Relaxed structures from a DFT study of Cl at the coincidence interface of Mo(110) with N-terminated TiN(111)

They can include metastable forms and reference structures, such as a clean host or a free molecule. Learned potentials proposed many of the starting structures, and made any amorphous part.

A slab (ClMo82N52Ti39), relaxed in r2SCAN with the first 40 atoms held:
174
Lattice="7.2762 2.5725 0 -1.819 12.8626 0 0 0 32.88" pbc="T T F"
Ti 1.447 0.794 12.41
Ti 2.827 3.326 12.444
Ti 5.783 3.336 12.438
Ti 1.125 11.125 12.406
Ti 4.052 11.103 12.439
Ti 2.544 13.684 12.387
Ti 5.472 13.695 12.376
Ti -0.108 3.313 12.483
Ti 4.223 5.902 12.506
Ti -0.28 8.522 12.495
Ti 5.615 8.504 12.55
Ti 1.272 5.947 12.568
Ti 2.655 8.497 12.605
N 1.364 2.379 13.618
N 4.292 2.438 13.577
N 1.12 12.862 13.637
N 5.439 15.36 13.578
N 2.763 4.922 13.72
N 5.657 4.893 13.733
N -0.326 10.363 13.742
N 4.077 12.933 13.737
N -0.099 4.889 13.768
N 4.308 7.502 13.803
N 2.532 10.395 13.789
N 5.403 10.395 13.829
N 1.118 7.726 13.937
Mo 1.327 3.854 15.044
Mo 4.039 3.883 15.068
Mo 5.771 6.43 15.09
Mo 2.882 6.502 15.072
Mo 1.113 11.383 15.127
Mo 5.624 13.909 15.115
Mo 2.06 1.147 15.241
Mo 6.667 3.719 15.226
Mo -0.511 8.806 15.199
Mo 3.935 11.397 15.161
Mo 2.918 13.994 15.183
Mo 0.17 6.25 15.302
Mo 4.79 8.903 15.285
Mo 2.164 9.014 15.379
N 1.363 2.516 6.519
N 4.303 2.508 6.507
N 5.698 5.094 6.538
N -0.303 10.194 6.533
N 1.09 12.778 6.503
N 4.032 12.771 6.515
N 5.425 15.36 6.5
N -0.176 5.085 6.577
N 2.76 5.092 6.558
N 1.231 7.635 6.587
N 4.165 7.645 6.587
N 2.636 10.193 6.555
N 5.572 10.198 6.574
Ti -0.105 1.63 7.283
Ti 2.834 1.625 7.273
Ti 1.299 4.21 7.331
Ti 4.235 4.208 7.304
Ti -0.384 11.911 7.28
Ti 2.557 11.912 7.297
Ti 5.498 11.915 7.321
Ti 3.953 14.485 7.273
Ti -0.235 6.781 7.385
Ti 2.702 6.784 7.379
Ti 5.639 6.787 7.36
Ti 1.163 9.346 7.35
Ti 4.104 9.349 7.372
N 1.431 0.797 8.807
N 2.82 3.378 8.849
N 5.766 3.375 8.823
N 1.159 11.055 8.845
N 2.554 13.647 8.806
N 5.497 13.635 8.82
N -0.118 3.372 8.877
N 1.287 5.933 8.917
N 4.218 5.938 8.901
N -0.246 8.485 8.899
N 2.691 8.492 8.92
N 5.625 8.498 8.921
N 4.093 11.053 8.873
Ti 1.372 2.463 9.946
Ti 5.439 15.339 9.949
Ti 4.321 2.474 9.95
Ti 5.705 5.049 9.969
Ti 2.761 5.055 10.002
Ti -0.304 10.201 9.984
Ti 2.642 10.196 10.017
Ti 5.59 10.205 10.05
Ti 1.106 12.769 9.954
Ti 4.034 12.773 9.964
Ti -0.167 5.067 10.06
Ti 1.248 7.635 10.095
Ti 4.177 7.643 10.088
N -0.066 1.634 11.197
N 2.874 1.64 11.174
N 4.272 4.204 11.227
N -0.345 11.934 11.176
N 2.589 11.936 11.207
N 5.526 11.936 11.243
N 3.993 14.505 11.169
N 1.329 4.204 11.273
N -0.211 6.778 11.333
N 2.729 6.773 11.337
N 5.669 6.769 11.3
N 1.194 9.359 11.295
N 4.12 9.353 11.33
Mo 2.983 2.507 17.34
Mo 5.732 2.489 17.341
Mo 0.26 2.511 17.373
Mo 2.099 5.073 17.387
Mo 4.809 5.093 17.378
Mo -0.621 12.754 17.378
Mo 2.094 12.761 17.409
Mo 4.813 12.764 17.421
Mo -0.647 5.052 17.469
Mo 1.179 7.629 17.497
Mo 3.91 7.619 17.479
Mo 0.25 10.211 17.453
Mo 2.997 10.232 17.518
Mo 5.72 10.218 17.494
Mo 2.088 1.211 19.618
Mo 1.203 3.773 19.633
Mo 3.928 3.769 19.623
Mo 6.651 3.777 19.616
Mo 5.741 6.337 19.649
Mo 2.979 14.069 19.643
Mo 0.276 6.34 19.68
Mo 3.011 6.342 19.658
Mo -0.66 8.927 19.674
Mo 2.07 8.926 19.69
Mo 4.81 8.927 19.7
Mo -1.575 11.5 19.661
Mo 1.152 11.506 19.677
Mo 3.887 11.508 19.681
Mo 0.269 2.477 21.867
Mo 2.993 2.486 21.88
Mo 5.714 2.484 21.89
Mo 2.101 5.05 21.863
Mo -0.636 5.058 21.866
Mo 4.82 5.055 21.854
Mo 1.178 7.642 21.882
Mo 3.911 7.633 21.879
Mo 0.266 10.228 21.909
Mo 2.997 10.235 21.914
Mo 5.727 10.219 21.889
Mo -0.65 12.78 21.886
Mo 2.072 12.799 21.89
Mo 4.807 12.789 21.899
Mo 2.11 1.197 24.137
Mo 1.168 3.784 24.092
Mo 3.916 3.761 24.133
Mo 6.652 3.798 24.066
Mo 0.286 6.343 24.105
Mo 3.004 6.339 24.107
Mo 5.724 6.347 24.109
Mo 2.102 8.918 24.122
Mo 4.835 8.925 24.121
Mo -0.659 8.961 24.146
Mo -1.583 11.519 24.147
Mo 3.879 11.51 24.131
Mo 3.027 14.079 24.127
Mo 1.179 11.509 24.167
Mo 0.283 2.521 26.223
Mo 4.863 5.047 26.2
Mo -0.652 5.057 26.248
Mo 2.103 5.051 26.242
Mo 1.154 7.584 26.236
Mo 3.861 7.641 26.238
Mo 2.972 10.094 26.17
Mo 5.765 10.114 26.207
Mo 0.277 10.188 26.151
Mo -0.736 12.818 26.171
Mo 5.795 2.514 26.28
Mo 2.927 2.568 26.252
Cl 4.355 1.614 28.033

A slab (ClMo83N52Ti39), relaxed in r2SCAN with the first 40 atoms held:
175
Lattice="7.2762 2.5725 0 -1.819 12.8626 0 0 0 32.88" pbc="T T F"
Ti 1.447 0.794 12.41
Ti 2.827 3.326 12.444
Ti 5.783 3.336 12.438
Ti 1.125 11.125 12.406
Ti 4.052 11.103 12.439
Ti 2.544 13.684 12.387
Ti 5.472 13.695 12.376
Ti -0.108 3.313 12.483
Ti 4.223 5.902 12.506
Ti -0.28 8.522 12.495
Ti 5.615 8.504 12.55
Ti 1.272 5.947 12.568
Ti 2.655 8.497 12.605
N 1.364 2.379 13.618
N 4.292 2.438 13.577
N 1.12 12.862 13.637
N 5.439 15.36 13.578
N 2.763 4.922 13.72
N 5.657 4.893 13.733
N -0.326 10.363 13.742
N 4.077 12.933 13.737
N -0.099 4.889 13.768
N 4.308 7.502 13.803
N 2.532 10.395 13.789
N 5.403 10.395 13.829
N 1.118 7.726 13.937
Mo 1.327 3.854 15.044
Mo 4.039 3.883 15.068
Mo 5.771 6.43 15.09
Mo 2.882 6.502 15.072
Mo 1.113 11.383 15.127
Mo 5.624 13.909 15.115
Mo 2.06 1.147 15.241
Mo 6.667 3.719 15.226
Mo -0.511 8.806 15.199
Mo 3.935 11.397 15.161
Mo 2.918 13.994 15.183
Mo 0.17 6.25 15.302
Mo 4.79 8.903 15.285
Mo 2.164 9.014 15.379
Cl 1.232 7.625 4.825
N 1.366 2.527 6.521
N 4.309 2.506 6.505
N 5.704 5.092 6.537
N 1.234 7.633 6.52
N -0.291 10.196 6.545
N 1.092 12.783 6.504
N 4.042 12.767 6.514
N 5.429 15.363 6.499
N -0.181 5.1 6.588
N 2.772 5.102 6.571
N 4.157 7.63 6.6
N 2.618 10.194 6.564
N 5.572 10.179 6.588
Ti -0.098 1.631 7.292
Ti 2.837 1.63 7.282
Ti 1.303 4.21 7.343
Ti 4.25 4.194 7.317
Ti -0.386 11.929 7.294
Ti 2.559 11.929 7.308
Ti 5.496 11.914 7.334
Ti 3.959 14.486 7.281
Ti 2.762 6.742 7.447
Ti 5.646 6.77 7.374
Ti 4.083 9.344 7.387
Ti 1.151 9.416 7.411
Ti -0.296 6.749 7.45
N 1.431 0.794 8.798
N 2.818 3.379 8.843
N 5.763 3.375 8.813
N 1.159 11.052 8.834
N 2.555 13.643 8.797
N 5.496 13.632 8.815
N -0.117 3.375 8.868
N 1.287 5.945 8.907
N 4.216 5.942 8.887
N -0.234 8.48 8.886
N 2.686 8.491 8.908
N 5.626 8.502 8.909
N 4.096 11.053 8.868
Ti 1.371 2.465 9.95
Ti 4.319 2.476 9.956
Ti 2.758 5.053 10.025
Ti 5.701 5.053 9.98
Ti -0.309 10.203 10.003
Ti 2.649 10.197 10.038
Ti 1.105 12.766 9.961
Ti 4.033 12.775 9.967
Ti 5.436 15.343 9.956
Ti -0.161 5.065 10.079
Ti 1.249 7.637 10.095
Ti 4.184 7.653 10.108
Ti 5.589 10.211 10.069
N -0.066 1.633 11.195
N 2.873 1.64 11.172
N 4.273 4.203 11.227
N -0.346 11.936 11.178
N 2.589 11.937 11.209
N 5.525 11.937 11.246
N 3.992 14.505 11.169
N 1.328 4.201 11.274
N -0.209 6.78 11.337
N 2.729 6.775 11.34
N 5.67 6.768 11.302
N 1.195 9.359 11.298
N 4.12 9.355 11.334
Mo 2.982 2.507 17.338
Mo 5.729 2.489 17.34
Mo 0.259 2.512 17.375
Mo 2.099 5.074 17.388
Mo 4.808 5.092 17.383
Mo -0.624 12.756 17.373
Mo 2.094 12.763 17.407
Mo 4.815 12.763 17.417
Mo -0.645 5.049 17.468
Mo 1.177 7.623 17.494
Mo 3.909 7.619 17.484
Mo 0.254 10.208 17.453
Mo 3 10.229 17.519
Mo 5.719 10.216 17.492
Mo 2.083 1.208 19.626
Mo 1.201 3.772 19.637
Mo 3.923 3.776 19.625
Mo 6.642 3.778 19.618
Mo 2.977 14.071 19.646
Mo 0.275 6.338 19.682
Mo 3.008 6.342 19.663
Mo 5.74 6.337 19.655
Mo -0.659 8.918 19.677
Mo 2.079 8.922 19.694
Mo 4.817 8.912 19.696
Mo -1.579 11.503 19.652
Mo 1.145 11.5 19.662
Mo 3.882 11.503 19.678
Mo 0.261 2.486 21.862
Mo 2.983 2.49 21.877
Mo 5.709 2.485 21.882
Mo 2.093 5.048 21.887
Mo -0.636 5.057 21.89
Mo 4.814 5.058 21.865
Mo 1.182 7.631 21.895
Mo 3.91 7.63 21.897
Mo 0.267 10.221 21.882
Mo 2.995 10.211 21.888
Mo 5.724 10.219 21.902
Mo -0.652 12.789 21.865
Mo 2.086 12.807 21.882
Mo 4.815 12.793 21.886
Mo 2.105 1.188 24.105
Mo 1.193 3.78 24.11
Mo 3.938 3.765 24.127
Mo 6.641 3.792 24.051
Mo 0.27 6.348 24.138
Mo 3.004 6.349 24.139
Mo 5.746 6.348 24.149
Mo -0.66 8.919 24.115
Mo 4.809 8.918 24.143
Mo -1.577 11.526 24.12
Mo 1.16 11.488 24.061
Mo 3.866 11.514 24.133
Mo 2.993 14.072 24.146
Mo 2.067 8.923 24.155
Mo 0.359 2.438 26.231
Mo 3.067 2.577 26.189
Mo 2.115 5.067 26.235
Mo 4.879 5.054 26.211
Mo 2.93 10.219 26.214
Mo 5.696 10.204 26.235
Mo 0.169 10.258 26.235
Mo 4.744 12.688 26.2
Mo -0.631 5.052 26.259
Mo 1.171 7.644 26.258
Mo 3.909 7.634 26.257
Mo 0.599 12.758 26.403
Mo 5.366 15.381 26.406

A slab (ClMo83N52Ti39), relaxed in r2SCAN with the first 40 atoms held:
175
Lattice="7.2762 2.5725 0 -1.819 12.8626 0 0 0 32.88" pbc="T T F"
Ti 1.447 0.794 12.41
Ti 2.827 3.326 12.444
Ti 5.783 3.336 12.438
Ti 1.125 11.125 12.406
Ti 4.052 11.103 12.439
Ti 2.544 13.684 12.387
Ti 5.472 13.695 12.376
Ti -0.108 3.313 12.483
Ti 4.223 5.902 12.506
Ti -0.28 8.522 12.495
Ti 5.615 8.504 12.55
Ti 1.272 5.947 12.568
Ti 2.655 8.497 12.605
N 1.364 2.379 13.618
N 4.292 2.438 13.577
N 1.12 12.862 13.637
N 5.439 15.36 13.578
N 2.763 4.922 13.72
N 5.657 4.893 13.733
N -0.326 10.363 13.742
N 4.077 12.933 13.737
N -0.099 4.889 13.768
N 4.308 7.502 13.803
N 2.532 10.395 13.789
N 5.403 10.395 13.829
N 1.118 7.726 13.937
Mo 1.327 3.854 15.044
Mo 4.039 3.883 15.068
Mo 5.771 6.43 15.09
Mo 2.882 6.502 15.072
Mo 1.113 11.383 15.127
Mo 5.624 13.909 15.115
Mo 2.06 1.147 15.241
Mo 6.667 3.719 15.226
Mo -0.511 8.806 15.199
Mo 3.935 11.397 15.161
Mo 2.918 13.994 15.183
Mo 0.17 6.25 15.302
Mo 4.79 8.903 15.285
Mo 2.164 9.014 15.379
Cl 4.037 12.735 4.763
N 1.374 2.511 6.516
N 4.314 2.511 6.517
N 5.701 5.098 6.539
N -0.309 10.177 6.549
N 1.092 12.757 6.517
N 4.043 12.774 6.46
N 5.41 15.361 6.509
N -0.17 5.081 6.575
N 2.764 5.094 6.555
N 1.236 7.631 6.586
N 4.169 7.654 6.587
N 2.632 10.209 6.565
N 5.585 10.206 6.586
Ti -0.102 1.646 7.294
Ti 2.83 1.621 7.285
Ti 1.306 4.209 7.337
Ti 4.233 4.225 7.318
Ti -0.403 11.904 7.296
Ti 3.94 14.563 7.341
Ti -0.218 6.765 7.397
Ti 2.71 6.784 7.386
Ti 5.643 6.79 7.368
Ti 1.172 9.328 7.368
Ti 4.108 9.347 7.383
Ti 2.499 11.879 7.366
Ti 5.562 11.869 7.398
N 1.436 0.795 8.801
N 2.82 3.374 8.842
N 5.767 3.366 8.805
N 1.162 11.06 8.836
N 2.565 13.638 8.794
N 5.493 13.633 8.814
N -0.116 3.366 8.866
N 1.284 5.934 8.906
N 4.217 5.934 8.891
N -0.25 8.492 8.882
N 2.691 8.496 8.91
N 5.623 8.498 8.914
N 4.092 11.063 8.866
Ti 1.371 2.469 9.951
Ti 4.317 2.48 9.97
Ti 5.703 5.044 9.978
Ti 2.757 5.057 10.01
Ti -0.295 10.212 10.007
Ti 2.65 10.191 10.037
Ti 1.106 12.781 9.97
Ti 4.037 12.777 9.969
Ti 5.447 15.344 9.968
Ti -0.17 5.063 10.065
Ti 1.242 7.634 10.1
Ti 4.175 7.64 10.09
Ti 5.589 10.2 10.069
N -0.066 1.635 11.198
N 2.872 1.642 11.177
N 4.271 4.204 11.227
N -0.343 11.936 11.182
N 2.591 11.937 11.211
N 5.527 11.936 11.246
N 3.994 14.506 11.173
N 1.327 4.203 11.271
N -0.211 6.776 11.333
N 2.727 6.772 11.335
N 5.668 6.768 11.298
N 1.195 9.358 11.297
N 4.119 9.351 11.331
Mo 2.981 2.506 17.338
Mo 5.728 2.489 17.341
Mo 0.259 2.511 17.375
Mo 2.099 5.074 17.388
Mo 4.807 5.091 17.384
Mo -0.624 12.755 17.374
Mo 2.094 12.763 17.407
Mo 4.815 12.762 17.417
Mo -0.645 5.048 17.469
Mo 1.176 7.622 17.494
Mo 3.909 7.619 17.485
Mo 0.254 10.207 17.453
Mo 2.999 10.229 17.519
Mo 5.719 10.215 17.492
Mo 2.083 1.206 19.627
Mo 1.2 3.771 19.639
Mo 3.922 3.774 19.626
Mo 6.642 3.776 19.619
Mo 2.977 14.069 19.646
Mo 0.274 6.337 19.682
Mo 3.008 6.34 19.664
Mo 5.74 6.336 19.656
Mo -0.66 8.916 19.678
Mo 2.078 8.92 19.695
Mo 4.816 8.911 19.697
Mo -1.58 11.501 19.652
Mo 1.145 11.499 19.663
Mo 3.882 11.502 19.679
Mo 0.26 2.483 21.863
Mo 2.982 2.488 21.878
Mo 5.709 2.482 21.883
Mo 2.092 5.046 21.888
Mo -0.638 5.055 21.891
Mo 4.813 5.055 21.866
Mo 1.18 7.628 21.896
Mo 3.909 7.628 21.898
Mo 0.266 10.218 21.884
Mo 2.994 10.208 21.889
Mo 5.723 10.216 21.903
Mo -0.653 12.787 21.866
Mo 2.085 12.804 21.883
Mo 4.815 12.791 21.887
Mo 2.104 1.186 24.105
Mo 1.192 3.777 24.112
Mo 3.937 3.762 24.128
Mo 6.64 3.79 24.052
Mo 0.269 6.345 24.14
Mo 3.003 6.345 24.141
Mo -0.662 8.916 24.117
Mo 4.808 8.915 24.145
Mo -1.578 11.524 24.123
Mo 1.159 11.485 24.062
Mo 3.865 11.51 24.134
Mo 2.991 14.068 24.147
Mo 5.745 6.345 24.151
Mo 2.065 8.92 24.157
Mo 0.358 2.433 26.231
Mo 3.067 2.571 26.19
Mo 2.113 5.062 26.236
Mo 4.878 5.051 26.213
Mo 2.928 10.216 26.216
Mo 5.694 10.2 26.237
Mo 0.166 10.254 26.237
Mo 4.74 12.683 26.202
Mo -0.633 5.049 26.261
Mo 1.169 7.641 26.26
Mo 3.908 7.63 26.259
Mo 0.594 12.755 26.403
Mo 5.359 15.377 26.408

A slab (ClMo83N52Ti39), relaxed in r2SCAN with the first 40 atoms held:
175
Lattice="7.2762 2.5725 0 -1.819 12.8626 0 0 0 32.88" pbc="T T F"
Ti 1.447 0.794 12.41
Ti 2.827 3.326 12.444
Ti 5.783 3.336 12.438
Ti 1.125 11.125 12.406
Ti 4.052 11.103 12.439
Ti 2.544 13.684 12.387
Ti 5.472 13.695 12.376
Ti -0.108 3.313 12.483
Ti 4.223 5.902 12.506
Ti -0.28 8.522 12.495
Ti 5.615 8.504 12.55
Ti 1.272 5.947 12.568
Ti 2.655 8.497 12.605
N 1.364 2.379 13.618
N 4.292 2.438 13.577
N 1.12 12.862 13.637
N 5.439 15.36 13.578
N 2.763 4.922 13.72
N 5.657 4.893 13.733
N -0.326 10.363 13.742
N 4.077 12.933 13.737
N -0.099 4.889 13.768
N 4.308 7.502 13.803
N 2.532 10.395 13.789
N 5.403 10.395 13.829
N 1.118 7.726 13.937
Mo 1.327 3.854 15.044
Mo 4.039 3.883 15.068
Mo 5.771 6.43 15.09
Mo 2.882 6.502 15.072
Mo 1.113 11.383 15.127
Mo 5.624 13.909 15.115
Mo 2.06 1.147 15.241
Mo 6.667 3.719 15.226
Mo -0.511 8.806 15.199
Mo 3.935 11.397 15.161
Mo 2.918 13.994 15.183
Mo 0.17 6.25 15.302
Mo 4.79 8.903 15.285
Mo 2.164 9.014 15.379
Cl -0.15 1.663 3.417
Ti -0.127 1.64 5.618
N 1.365 2.503 6.377
N 5.684 5.089 6.415
N 5.415 15.343 6.37
N 4.284 2.499 6.512
N -0.303 10.215 6.542
N 1.084 12.785 6.507
N 4.028 12.795 6.536
N -0.166 5.074 6.581
N 2.759 5.058 6.579
N 1.236 7.632 6.6
N 4.18 7.623 6.6
N 2.645 10.202 6.569
N 5.581 10.199 6.584
Ti -0.422 11.956 7.25
Ti 2.767 1.624 7.253
Ti 1.282 4.14 7.298
Ti 4.283 4.197 7.286
Ti 5.667 6.732 7.328
Ti 2.562 11.925 7.313
Ti 5.498 11.926 7.325
Ti 3.966 14.542 7.261
Ti -0.228 6.778 7.394
Ti 2.708 6.758 7.383
Ti 4.114 9.336 7.373
Ti 1.164 9.355 7.351
N 2.789 3.355 8.83
N 2.554 13.636 8.82
N 5.497 13.656 8.801
N 1.481 0.759 8.851
N 5.713 3.346 8.867
N -0.126 3.427 8.929
N 1.29 5.939 8.929
N 4.23 5.918 8.879
N -0.242 8.488 8.898
N 2.7 8.487 8.924
N 5.625 8.505 8.929
N 1.173 11.045 8.856
N 4.098 11.056 8.876
Ti 1.343 2.434 9.873
Ti 4.304 2.444 9.949
Ti 5.719 5.009 9.894
Ti 5.431 15.352 9.892
Ti 2.754 5.041 9.999
Ti -0.296 10.202 9.989
Ti 2.649 10.192 10.02
Ti 5.592 10.21 10.046
Ti 1.112 12.747 9.955
Ti 4.036 12.775 9.972
Ti -0.167 5.065 10.057
Ti 1.258 7.634 10.094
Ti 4.185 7.639 10.085
N -0.07 1.631 11.181
N 2.862 1.641 11.178
N 4.272 4.204 11.22
N -0.351 11.935 11.175
N 2.594 11.934 11.214
N 5.528 11.937 11.243
N 3.998 14.507 11.166
N 1.329 4.201 11.274
N -0.209 6.782 11.338
N 2.732 6.767 11.333
N 5.666 6.767 11.304
N 4.125 9.348 11.33
N 1.196 9.358 11.296
Mo 2.982 2.508 17.338
Mo 5.728 2.49 17.34
Mo 0.26 2.512 17.376
Mo 2.1 5.074 17.389
Mo 4.808 5.091 17.384
Mo -0.624 12.757 17.373
Mo 2.093 12.764 17.406
Mo 4.814 12.762 17.416
Mo -0.645 5.048 17.469
Mo 1.176 7.622 17.493
Mo 3.909 7.619 17.485
Mo 0.253 10.208 17.452
Mo 2.998 10.229 17.518
Mo 5.719 10.215 17.492
Mo 2.083 1.207 19.627
Mo 1.2 3.772 19.638
Mo 3.922 3.775 19.626
Mo 6.641 3.777 19.619
Mo 2.976 14.07 19.645
Mo 0.274 6.338 19.682
Mo 3.007 6.341 19.664
Mo 5.739 6.337 19.656
Mo -0.66 8.917 19.677
Mo 2.078 8.921 19.694
Mo 4.815 8.912 19.696
Mo -1.58 11.502 19.651
Mo 1.144 11.499 19.661
Mo 3.882 11.502 19.678
Mo 0.26 2.485 21.861
Mo 2.982 2.489 21.877
Mo 5.708 2.483 21.882
Mo 2.091 5.047 21.887
Mo -0.638 5.056 21.889
Mo 4.813 5.056 21.866
Mo 1.18 7.63 21.895
Mo 3.908 7.629 21.897
Mo 0.266 10.219 21.882
Mo 2.994 10.209 21.888
Mo 5.722 10.217 21.902
Mo -0.653 12.788 21.865
Mo 2.085 12.805 21.882
Mo 4.814 12.792 21.886
Mo 2.104 1.188 24.102
Mo 1.191 3.778 24.11
Mo 3.937 3.763 24.126
Mo 6.64 3.791 24.051
Mo 0.268 6.346 24.138
Mo 3.002 6.347 24.139
Mo 5.744 6.346 24.149
Mo -0.662 8.917 24.115
Mo 4.807 8.916 24.143
Mo -1.578 11.525 24.121
Mo 1.158 11.486 24.061
Mo 3.865 11.511 24.133
Mo 2.992 14.069 24.146
Mo 2.064 8.921 24.155
Mo 0.355 2.435 26.229
Mo 3.064 2.573 26.187
Mo 2.112 5.064 26.234
Mo 4.876 5.053 26.211
Mo 2.928 10.217 26.213
Mo 5.693 10.201 26.235
Mo 0.166 10.255 26.235
Mo 4.741 12.684 26.2
Mo -0.634 5.05 26.259
Mo 1.168 7.642 26.257
Mo 3.907 7.632 26.257
Mo 0.592 12.755 26.401
Mo 5.359 15.378 26.406

A slab (Mo83N52Ti39), relaxed in r2SCAN with the first 40 atoms held:
174
Lattice="7.2762 2.5725 0 -1.819 12.8626 0 0 0 32.88" pbc="T T F"
Ti 1.447 0.794 12.41
Ti 2.827 3.326 12.444
Ti 5.783 3.336 12.438
Ti 1.125 11.125 12.406
Ti 4.052 11.103 12.439
Ti 2.544 13.684 12.387
Ti 5.472 13.695 12.376
Ti -0.108 3.313 12.483
Ti 4.223 5.902 12.506
Ti -0.28 8.522 12.495
Ti 5.615 8.504 12.55
Ti 1.272 5.947 12.568
Ti 2.655 8.497 12.605
N 1.364 2.379 13.618
N 4.292 2.438 13.577
N 1.12 12.862 13.637
N 5.439 15.36 13.578
N 2.763 4.922 13.72
N 5.657 4.893 13.733
N -0.326 10.363 13.742
N 4.077 12.933 13.737
N -0.099 4.889 13.768
N 4.308 7.502 13.803
N 2.532 10.395 13.789
N 5.403 10.395 13.829
N 1.118 7.726 13.937
Mo 1.327 3.854 15.044
Mo 4.039 3.883 15.068
Mo 5.771 6.43 15.09
Mo 2.882 6.502 15.072
Mo 1.113 11.383 15.127
Mo 5.624 13.909 15.115
Mo 2.06 1.147 15.241
Mo 6.667 3.719 15.226
Mo -0.511 8.806 15.199
Mo 3.935 11.397 15.161
Mo 2.918 13.994 15.183
Mo 0.17 6.25 15.302
Mo 4.79 8.903 15.285
Mo 2.164 9.014 15.379
Ti -0.121 1.641 5.744
N 1.355 2.498 6.384
N 5.696 5.076 6.422
N 5.415 15.361 6.377
N 4.274 2.491 6.52
N -0.298 10.225 6.544
N 1.088 12.784 6.513
N 4.029 12.809 6.537
N 2.759 5.047 6.583
N -0.165 5.074 6.584
N 1.244 7.632 6.598
N 4.192 7.619 6.601
N 2.65 10.202 6.568
N 5.584 10.205 6.583
Ti 2.781 1.603 7.298
Ti 1.278 4.163 7.339
Ti 4.261 4.184 7.325
Ti -0.403 11.94 7.286
Ti 2.57 11.917 7.332
Ti 5.502 11.928 7.337
Ti 3.95 14.529 7.301
Ti -0.225 6.788 7.407
Ti 2.71 6.763 7.397
Ti 5.665 6.754 7.363
Ti 4.119 9.34 7.385
Ti 1.173 9.353 7.364
N 1.484 0.762 8.849
N 2.793 3.357 8.822
N 1.168 11.052 8.842
N 2.552 13.643 8.805
N 5.495 13.66 8.794
N 5.711 3.349 8.865
N -0.124 3.43 8.925
N 1.291 5.935 8.913
N 4.232 5.916 8.872
N -0.244 8.49 8.887
N 2.698 8.488 8.911
N 5.626 8.502 8.914
N 4.097 11.059 8.864
Ti 1.346 2.443 9.895
Ti 5.722 5.015 9.911
Ti 5.432 15.363 9.908
Ti 4.305 2.458 9.973
Ti 2.756 5.051 10.02
Ti -0.298 10.204 9.996
Ti 2.647 10.193 10.027
Ti 1.114 12.756 9.969
Ti 4.036 12.78 9.981
Ti -0.167 5.07 10.071
Ti 1.255 7.634 10.1
Ti 4.183 7.641 10.095
Ti 5.59 10.209 10.054
N -0.069 1.631 11.185
N 2.862 1.642 11.181
N 4.273 4.206 11.223
N -0.351 11.935 11.177
N 2.595 11.933 11.215
N 5.529 11.937 11.243
N 3.999 14.507 11.169
N 1.33 4.202 11.276
N -0.211 6.784 11.337
N 2.731 6.77 11.334
N 5.666 6.767 11.304
N 4.122 9.35 11.329
N 1.195 9.36 11.295
Mo 2.982 2.508 17.338
Mo 5.729 2.49 17.34
Mo 0.26 2.512 17.375
Mo 2.101 5.074 17.389
Mo 4.809 5.092 17.384
Mo -0.623 12.756 17.374
Mo 2.095 12.764 17.406
Mo 4.816 12.762 17.417
Mo -0.644 5.048 17.469
Mo 1.177 7.623 17.494
Mo 3.91 7.62 17.485
Mo 0.254 10.208 17.453
Mo 3 10.229 17.519
Mo 5.72 10.216 17.492
Mo 2.085 1.207 19.627
Mo 1.202 3.772 19.638
Mo 3.924 3.775 19.626
Mo 6.643 3.778 19.619
Mo 2.978 14.071 19.646
Mo 0.276 6.338 19.682
Mo 3.01 6.342 19.664
Mo 5.741 6.337 19.656
Mo -0.658 8.917 19.677
Mo 2.08 8.922 19.694
Mo 4.818 8.913 19.697
Mo -1.578 11.503 19.652
Mo 1.146 11.5 19.662
Mo 3.884 11.503 19.678
Mo 0.263 2.486 21.862
Mo 2.985 2.49 21.877
Mo 5.711 2.484 21.882
Mo 2.095 5.048 21.887
Mo -0.635 5.057 21.89
Mo 4.816 5.057 21.865
Mo 1.183 7.631 21.895
Mo 3.912 7.63 21.897
Mo 0.269 10.22 21.883
Mo 2.997 10.21 21.888
Mo 5.725 10.218 21.902
Mo -0.65 12.789 21.865
Mo 2.087 12.806 21.882
Mo 4.817 12.793 21.886
Mo 2.107 1.188 24.104
Mo 1.195 3.78 24.11
Mo 3.94 3.764 24.126
Mo 6.643 3.792 24.05
Mo 0.272 6.348 24.138
Mo 3.007 6.348 24.139
Mo 5.748 6.348 24.149
Mo -0.658 8.919 24.116
Mo 4.812 8.918 24.144
Mo -1.576 11.525 24.119
Mo 1.162 11.487 24.061
Mo 3.868 11.513 24.133
Mo 2.994 14.07 24.146
Mo 2.069 8.922 24.155
Mo 0.361 2.438 26.23
Mo 3.07 2.577 26.189
Mo 2.117 5.067 26.235
Mo 4.882 5.053 26.211
Mo 2.933 10.219 26.214
Mo 5.698 10.203 26.235
Mo 0.172 10.258 26.235
Mo 4.745 12.688 26.199
Mo -0.629 5.052 26.26
Mo 1.173 7.645 26.258
Mo 3.912 7.634 26.258
Mo 0.601 12.759 26.401
Mo 5.365 15.381 26.405
